Relaxed structures: amorphous In62Sn13Zn13Ga12 oxide

A learned potential made each cell by melting and quenching, and DFT then relaxed it at 0 K.

A cell of the glass, with its volume free (Ga5In25O60Sn5Zn5), relaxed in r2SCAN+rVV10:
100
Lattice="10.9016 0 0 0 10.9016 0 0 0 10.9016" pbc="T T T"
O 9.721 4.752 0.035
In 9.444 8.343 0.079
O 4.021 6.303 0.203
O 1.183 1.378 0.253
O 9.571 10.345 0.317
O 6.697 0.544 0.537
O 2.021 4.012 0.492
Ga 2.14 5.819 0.45
O 2.246 9.427 0.484
O 9.257 2.199 0.705
In 5.177 4.574 0.829
In 0.125 3.335 1.057
In 8.145 4.099 1.275
O 5.341 9.365 1.447
O 10.165 7.28 1.622
In 3.7 8.16 1.561
In 8.561 0.522 1.74
O 6.375 3.07 1.794
In 1.77 0.157 1.872
O 3.445 1.407 2.022
O 2.045 6.768 2.024
In 5.43 0.898 2.207
O 7.102 5.558 2.436
O 9.799 4.451 2.681
Sn 0.686 8.135 2.706
O 10.884 10.078 2.745
O 4.123 4.594 2.751
O 0.932 2.405 2.87
O 7.124 0.035 3.148
O 2.366 9.242 3.078
In 2.884 2.956 3.337
In 8.903 6.377 3.284
O 4.572 7.501 3.402
O 8.144 8.325 3.491
In 6.185 8.965 3.477
O 9.35 1.247 3.705
In 6.218 4.145 3.774
O 5.534 2.161 4.063
Ga 3.758 5.977 4.117
O 4.679 10.421 4.137
In 10.254 3.064 4.162
O 10.875 7.06 4.226
Zn 7.569 1.471 4.526
In 10.477 10.745 4.708
O 7.971 3.443 4.777
O 2.307 4.648 4.799
In 3.222 9.115 4.976
O 3.077 1.919 5.235
O 5.008 5.121 5.273
O 8.128 6.224 5.362
O 2.762 7.113 5.356
Zn 8.172 8.214 5.47
Sn 4.937 1.012 5.588
O 10.423 4.55 5.641
Sn 0.992 6.076 5.665
O 6.158 8.375 5.775
O 1.215 9.968 5.836
O 0.268 1.753 5.878
O 6.857 0.468 6.047
O 9.42 9.514 6.036
Ga 8.456 4.576 6.255
Zn 6.104 6.404 6.28
In 3.456 3.804 6.475
O 3.884 10.457 6.645
In 2.064 0.736 6.817
O 5.007 2.448 7.047
O 0.522 7.473 7.053
O 9.046 3.036 7.297
Sn 0.2 3.232 7.299
O 7.016 4.965 7.44
O 1.166 5.036 7.489
Sn 10.767 9.335 7.537
In 5.396 9.204 7.606
In 7.796 0.837 7.809
O 2.153 2.551 7.848
O 9.624 0.047 8.235
O 4.005 4.874 8.151
O 5.725 7.186 8.191
O 9.361 5.647 8.385
In 5.748 3.735 8.57
Ga 0.152 6.435 8.618
O 1.251 10.51 8.599
O 3.646 8.716 8.788
O 6.431 10.425 8.879
In 3.716 6.691 8.974
In 7.486 6.463 9.077
O 10.271 8.17 9.128
O 7.219 2.289 9.159
O 10.81 2.757 9.25
In 8.858 3.687 9.359
O 3.711 0.648 9.695
Ga 2.729 10.003 9.701
O 1.636 6.55 9.755
In 10.526 0.764 9.945
Zn 5.593 1.199 9.991
In 2.657 2.458 9.998
O 4.629 3.094 10.306
O 6.868 4.832 10.303
O 7.507 7.959 10.499
Zn 6.507 9.59 10.767

A cell of the glass, with its volume free (Ga5In25O60Sn5Zn5), relaxed in r2SCAN+rVV10:
100
Lattice="10.8535 0 0 0 10.8535 0 0 0 10.8535" pbc="T T T"
O 9.326 2.767 0.035
O 5.367 4.631 0.049
O 10.703 5.434 0.437
O 2.537 9.14 0.406
O 10.316 0.008 0.528
In 8.281 0.909 0.562
In 0.424 1.988 0.686
Sn 5.281 2.746 0.669
O 5.061 7.159 0.675
Ga 1.621 5.064 0.834
In 8.9 4.535 1.294
O 7.705 6.352 1.267
O 7.444 9.514 1.268
O 4.785 0.702 1.429
Ga 6.02 5.599 1.53
O 1.361 3.507 1.778
O 10.509 8.149 1.77
In 0.876 9.874 1.802
O 1.797 0.847 1.918
O 6.902 3.773 1.908
In 3.597 7.817 1.909
O 2.367 6.066 2.254
O 7.559 1.084 2.471
O 9.704 2.642 2.508
O 4.329 3.138 2.471
In 8.741 8.791 2.725
In 6.012 10.427 2.704
O 10.228 5.266 3.101
In 3.297 1.449 3.246
O 5.13 5.936 3.164
In 0.671 6.968 3.167
O 1.934 8.645 3.284
O 4.547 9.011 3.329
O 10.027 10.414 3.366
Ga 9.095 1.216 3.637
Sn 0.322 3.468 3.562
Zn 3.57 4.662 3.583
In 6.422 2.878 3.738
O 8.468 7.346 4.137
O 5.233 1.117 4.176
O 7.24 9.777 4.306
O 2.138 3.474 4.441
O 10.808 1.715 4.65
O 7.615 4.73 4.655
O 2.569 0.102 4.767
Ga 5.972 5.706 4.812
Sn 3.229 8.854 4.909
O 7.851 1.753 4.978
Sn 9.334 5.749 4.97
O 5.077 4.035 5.076
In 0.457 10.579 5.123
O 0.247 6.804 5.229
O 3.371 6.851 5.315
O 10.235 4.021 5.445
In 6.307 0.211 5.763
In 7.807 8.412 5.833
O 9.705 9.47 6.079
Zn 8.612 3.03 6.178
O 6.271 6.882 6.188
In 1.062 2.821 6.348
O 1.637 9.016 6.25
O 4.344 9.853 6.322
Ga 2.947 0.304 6.943
O 1.059 0.772 6.908
O 9.022 6.737 6.872
Sn 10.808 8.047 6.878
In 5.134 3.149 7.004
O 3.241 2.149 7.099
In 2.762 5.955 7.091
O 6.894 9.589 7.258
O 6.034 1.344 7.444
O 7.164 3.848 7.369
O 1.488 4.389 7.567
O 9.654 2.411 7.693
In 7.244 5.873 7.871
O 4.251 4.71 8.048
In 5.108 8.677 8.002
O 0.775 6.961 8.354
In 10.599 0.763 8.539
O 3.467 7.426 8.473
O 3.109 10.331 8.649
O 0.149 9.498 8.682
Zn 6.78 0.186 8.809
In 2.659 3.322 9.024
O 6.063 7.046 9.027
In 8.2 3.01 9.1
In 1.982 8.651 9.238
O 8.641 0.256 9.382
O 8.431 5.058 9.441
O 1.12 1.939 9.611
In 10.058 6.276 9.564
Zn 4.428 5.941 9.757
O 8.78 7.891 9.77
O 5.639 9.753 9.819
Zn 9.624 9.487 10.123
O 3.894 2.118 10.207
O 2.603 5.107 10.205
O 6.731 1.928 10.317
In 3.91 0.016 10.503
In 6.9 7.97 10.742

A cell of the glass, with its volume free (Ga5In25O61Sn5Zn6), relaxed in r2SCAN+rVV10:
102
Lattice="10.9393 0 0 0 10.9393 0 0 0 10.9393" pbc="T T T"
O 0.525 4.303 0.103
O 7.746 0.312 0.238
O 1.988 6.825 0.225
O 9.658 8.102 0.169
Sn 1.616 0.381 0.322
O 6.013 3.755 0.635
O 1.213 9.38 0.684
O 8.711 3.006 0.808
O 7.623 6.418 0.85
In 4.237 2.424 1.028
Sn 6 7.672 1.119
O 4.58 9.145 1.144
In 3.213 5.601 1.301
In 9.391 0.693 1.418
Ga 1.092 3.122 1.375
O 0.366 1.421 1.639
O 3.006 0.678 1.755
In 7.541 4.567 1.889
O 2.846 3.623 2.105
O 4.982 6.255 2.21
In 9.085 7.761 2.18
O 5.508 1.159 2.308
Zn 0.861 9.183 2.576
O 7.127 8.337 2.686
O 9.856 9.847 2.673
Sn 4.267 10.438 2.663
O 9.03 5.691 2.971
O 0.401 3.685 3.125
Zn 0.176 5.654 3.193
O 10.935 7.578 3.244
O 2.661 9.192 3.323
O 8.739 1.11 3.442
O 6.201 3.914 3.426
O 2.243 5.967 3.361
In 6.785 1.944 3.72
Zn 5.266 5.436 4.1
Ga 2.922 7.573 4.146
In 2.385 3.893 4.206
O 5.302 9.986 4.236
O 8.602 3.41 4.4
O 0.39 0.678 4.504
Sn 10.322 2.427 4.454
In 6.424 8.156 4.671
Sn 9.554 10.503 4.669
O 3.361 2.096 4.821
Ga 8.759 5.225 4.824
O 4.545 7.102 4.824
O 7.183 6.157 5.206
O 10.532 5.757 5.329
Zn 0.157 7.59 5.253
O 7.824 9.741 5.409
O 3.811 4.736 5.553
O 6.25 1.569 5.732
O 0.835 3.195 5.722
O 2.053 7.733 5.884
O 10.35 9.157 5.959
In 1.962 1.261 6.112
O 9.383 1.275 6.193
In 5.637 10.543 6.243
In 4.596 2.967 6.334
O 5.763 8.55 6.616
O 8.814 4.396 6.752
In 7.836 2.512 6.909
In 3.448 6.401 6.913
O 3.581 10.775 6.851
Zn 8.696 8.891 7.043
In 10.906 4.68 7.143
In 7.136 5.546 7.3
O 0.971 0.154 7.508
O 6.148 3.584 7.528
In 1.993 9.293 7.509
O 3.172 2.388 7.811
O 1.836 5.366 8.001
O 5.214 6.041 7.985
O 7.854 7.425 7.966
In 10.171 0.908 8.298
O 3.47 8.099 8.42
O 0.101 2.967 8.53
O 6.027 10.565 8.496
In 5.634 8.114 8.598
O 9.01 10.02 8.638
In 4.104 0.681 8.783
O 8.462 2.141 8.929
O 0.71 8.327 8.902
O 10.163 5.706 9.044
In 2.079 3.592 9.245
O 7.556 4.964 9.445
Zn 0.945 6.432 9.601
Ga 7.485 10.227 9.673
O 2.795 10.418 9.819
In 5.461 4.973 9.857
In 8.516 6.87 9.867
In 9.661 3.841 9.973
O 5.109 1.703 10.206
Ga 10.75 9.239 10.197
O 10.691 0.188 10.317
O 6.921 8.568 10.297
In 7.069 2.21 10.538
O 3.603 4.388 10.474
O 4.883 6.98 10.506
In 3.089 8.451 10.579
O 2.226 2.189 10.776

A cell of the glass, with its volume free (Ga4In24O59Sn6Zn5), relaxed in r2SCAN+rVV10:
98
Lattice="10.8065 0 0 0 10.8065 0 0 0 10.8065" pbc="T T T"
O 2.788 0.745 0.053
O 3.713 3.675 0.219
O 5.532 6.605 0.32
Sn 7.501 7.407 0.258
O 10.68 0.279 0.419
Zn 0.162 7.675 0.56
Zn 5.599 4.701 0.698
O 9.202 8.513 0.748
Sn 1.872 4.697 0.797
O 7.861 0.634 0.973
Sn 4.278 1.837 1.014
O 1.26 2.874 1.278
O 0.118 5.685 1.321
O 8.161 5.747 1.331
In 1.998 9.955 1.338
O 6.527 8.722 1.443
O 6.25 2.922 1.493
Zn 9.557 1.208 1.795
O 3.423 8.196 1.836
O 4.864 0.44 2.349
O 0.761 8.392 2.342
O 2.678 5.438 2.447
In 5.255 7.387 2.474
In 6.834 10.365 2.692
O 3.478 2.581 2.77
O 5.361 5.264 2.801
O 1.455 0.159 3.019
O 10.083 2.621 3.015
In 9.539 5.965 3.002
In 1.357 2.259 3.288
O 8.846 0.062 3.409
In 6.821 3.755 3.37
In 9.993 9.18 3.391
In 2.118 7.263 3.548
O 8.639 7.725 3.674
Sn 3.743 4.426 3.859
Ga 4.58 1.431 3.991
O 5.931 8.505 4.075
O 7.987 5.243 4.235
O 0.433 6.128 4.227
O 6.056 0.372 4.63
O 5.126 3.163 4.658
In 9.573 1.689 4.796
O 7.696 2.583 4.839
O 2.129 3.551 4.827
O 2.817 8.854 4.804
Ga 1.741 10.382 4.824
O 3.527 6.156 4.856
O 3.385 0.658 5.186
In 7.259 7.299 5.247
O 0.814 1.23 5.282
O 0.078 9.472 5.317
In 4.716 9.65 5.504
In 0.745 4.82 5.788
Zn 8.353 4.295 5.93
O 10.067 3.369 6.234
In 6.784 1.412 6.391
O 8.864 0.707 6.52
O 5.419 7.972 6.624
O 8.277 8.561 6.592
Ga 9.597 9.823 6.612
In 2.119 1.797 6.799
In 3.851 6.617 6.838
O 7.639 5.905 6.858
O 10.597 5.999 7.22
O 5.644 10.721 7.293
O 2.386 4.768 7.416
O 7.483 3.199 7.498
O 2.555 10.585 7.534
O 2.269 7.455 7.91
O 5.079 5.441 8.029
O 3.691 2.209 8.056
In 9.388 2.272 8.067
In 9.019 7.201 8.069
Zn 6.192 8.944 8.164
O 0.56 1.69 8.328
Ga 6.844 4.872 8.313
O 10.187 9.402 8.35
In 1.427 9.247 8.493
Sn 1.205 5.872 8.66
In 4.184 0.282 8.847
In 3.961 4.006 8.939
O 8.066 0.875 9.062
O 4.563 9.086 9.321
O 7.648 8.55 9.361
O 7.983 5.895 9.479
O 10.508 6.782 9.674
O 6.188 3.79 9.776
O 0.769 4.192 9.846
O 9.077 2.985 10.249
O 2.694 5.931 10.17
In 8.976 10.143 10.194
O 5.405 1.193 10.299
In 0.926 1.868 10.325
Sn 7.207 2.097 10.481
In 3.738 7.717 10.546
O 1.735 8.715 10.485
In 9.544 4.955 10.645

A cell of the glass, with its volume free (Ga5In25O60Sn5Zn5), relaxed in r2SCAN+rVV10:
100
Lattice="10.8838 0 0 0 10.8838 0 0 0 10.8838" pbc="T T T"
O 1.937 0.395 0.118
Sn 0.872 9.577 0.308
O 5.293 7.582 0.649
Zn 5.813 9.456 0.629
O 10.605 7.95 0.67
O 7.617 10.164 0.673
In 3.286 7.244 0.894
In 4.845 3.931 1.01
In 1.612 4.184 0.954
O 8.745 1.664 1.125
O 8.091 7.174 1.083
In 3.708 1.077 1.166
O 10.697 5.337 1.235
In 9.368 3.668 1.316
O 10.652 10.171 1.829
O 0.321 2.772 1.911
O 1.981 8.644 1.856
In 8.889 8.93 1.926
O 5.522 2.188 1.961
O 3.029 3.06 1.991
In 7.02 0.775 2.166
O 2.286 5.904 2.207
In 6.748 6.227 2.237
O 7.71 4.278 2.267
In 0.476 6.92 2.487
O 5.365 10.259 2.452
In 10.294 1.044 2.669
O 2.525 0.479 2.806
O 5.07 5.101 2.779
O 4.046 7.969 3.306
O 8.631 10.667 3.262
O 7.024 8.029 3.454
Sn 2.693 9.534 3.537
O 9.798 7.73 3.553
In 2.02 2.35 3.741
In 6.51 3.542 3.756
Ga 5.521 9.074 3.927
In 3.455 5.98 3.982
O 6.962 1.501 4.251
O 0.082 1.904 4.463
O 7.304 5.5 4.564
O 1.357 6.922 4.643
O 2.325 4.251 4.835
Sn 8.254 7.265 4.927
O 1.224 9.655 4.882
O 4.053 9.957 5.012
Ga 8.218 10.72 5.028
O 6.554 9.932 5.342
In 5.272 0.994 5.42
O 3.165 1.526 5.417
Ga 0.073 8.221 5.383
O 5.454 3.376 5.523
O 9.192 9.089 5.643
O 4.498 6.276 5.702
O 9.876 6.394 5.914
Zn 3.576 3.372 6.027
In 0.92 5.376 6.015
In 6.178 5.273 6.426
O 8.794 0.74 6.488
In 10.337 2.03 6.456
In 2.471 10.538 6.505
O 7.137 7.363 6.611
O 0.123 3.842 7.094
O 0.649 0.466 7.226
Zn 4.028 7.221 7.268
O 0.166 8.296 7.332
O 5.509 0.366 7.397
In 6.586 9.329 7.428
O 7.819 4.538 7.5
O 2.736 8.632 7.531
Zn 8.917 6.262 7.617
O 2.306 5.85 7.732
In 9.887 9.987 7.653
O 3.95 2.997 7.843
O 4.99 5.556 8.371
Ga 1.369 7.417 8.444
O 3.015 0.44 8.461
O 5.185 8.367 8.641
O 8.088 9.995 8.648
O 10.065 2.117 8.926
Ga 10.655 4.026 8.949
O 10.835 6.038 8.938
Sn 4.824 1.366 8.985
Sn 3.309 4.466 8.981
In 1.126 1.215 9.246
O 8.083 6.972 9.171
Zn 3.59 9.492 9.2
In 7.325 3.814 9.331
O 6.782 1.855 9.565
O 1.474 3.529 9.7
In 6.129 6.794 9.737
O 10.573 10.408 9.736
In 8.553 0.613 10.066
O 2.142 8.22 10.083
O 9.194 4.303 10.174
O 4.061 2.659 10.363
O 4.704 10.736 10.491
In 9.512 6.481 10.581
O 6.323 4.932 10.795
O 3.301 5.302 10.8

A cell of the glass, with its volume free (Ga5In25O60Sn5Zn5), relaxed in r2SCAN+rVV10:
100
Lattice="10.914 0 0 0 10.914 0 0 0 10.914" pbc="T T T"
In 0.81 9.412 0.23
O 8.505 3.266 0.264
O 3.508 3.67 0.729
O 6.299 5.535 0.676
O 0.328 2.722 0.829
Zn 7.431 9.613 1.004
In 7.346 1.842 1.236
Sn 10.082 4.312 1.151
O 5.491 8.859 1.187
O 8.956 6.06 1.339
Sn 4.419 10.694 1.316
Zn 4.557 5.034 1.513
O 0.303 7.843 1.538
O 0.261 10.905 1.543
O 3.511 6.82 1.661
In 2.013 3.131 1.994
O 6.228 0.286 2.115
O 0.859 4.902 2.133
O 3.47 1.29 2.36
O 6.223 3.247 2.383
O 8.694 9.194 2.406
O 3.196 9.527 2.432
In 7.322 5.031 2.719
In 1.678 6.671 2.658
Ga 9.952 10.472 2.806
In 9.57 7.367 2.899
Sn 4.656 8.018 2.936
O 8.725 0.961 3.023
O 9.159 3.901 2.959
O 5.407 6.048 3.234
O 0.962 2.21 3.614
O 3.307 4.062 3.639
In 2.137 0.177 3.682
In 4.81 2.413 3.694
O 8.073 6.489 3.994
In 7.174 10.674 4.11
In 9.827 2.406 4.224
O 0.22 6.806 4.2
O 5.975 8.875 4.184
O 0.266 10.32 4.214
O 3.181 7.134 4.334
Sn 4.483 5.418 4.949
O 5.688 0.857 5.138
O 3.188 1.565 5.066
O 5.668 3.798 5.109
O 8.602 9.482 5.101
O 3.224 9.798 5.143
In 1.947 3.197 5.292
In 7.371 7.753 5.511
O 8.274 2.078 5.554
Ga 2.526 8.218 5.761
In 10.717 6.142 6.077
In 10.399 9.798 6.056
O 0.283 2.251 6.193
O 3.044 4.744 6.183
O 5.633 6.605 6.176
Sn 4.021 0.295 6.413
In 6.338 2.459 6.544
O 0.776 8.224 6.512
O 8.846 6.749 6.686
O 9.88 4.358 7.245
O 3.219 7.549 7.344
In 9.094 2.164 7.439
O 2.266 10.87 7.396
O 7.214 8.709 7.511
O 9.975 0.018 7.694
O 4.616 1.843 7.672
Ga 8.312 5.302 7.657
O 1.001 5.727 7.697
In 5.244 8.092 7.697
O 7.402 3.697 7.881
O 7.397 0.887 8.014
O 4.772 10.115 7.977
In 0.98 1.355 8.082
In 3.202 5.185 8.201
In 1.426 7.618 8.619
O 2.022 3.246 8.682
Ga 0.295 4.246 8.749
In 8.309 9.987 8.75
Zn 5.763 0.755 9.017
O 10.345 2.482 9.049
O 4.871 4.35 9.071
Zn 3.006 10.338 9.125
O 7.85 5.905 9.374
O 10.594 8.461 9.507
O 5.104 7.345 9.584
O 2.359 6.127 9.809
O 1.041 0.271 9.912
In 3.878 2.691 9.876
In 6.802 4.037 9.959
O 2.513 8.818 10.148
O 10.54 5.147 10.221
O 4.05 0.488 10.407
Ga 6.617 6.986 10.449
In 9.536 6.96 10.422
O 6.014 2.153 10.456
O 7.866 8.368 10.457
Zn 3.571 7.274 10.719
O 8.43 0.162 10.782
In 10.281 1.222 10.803
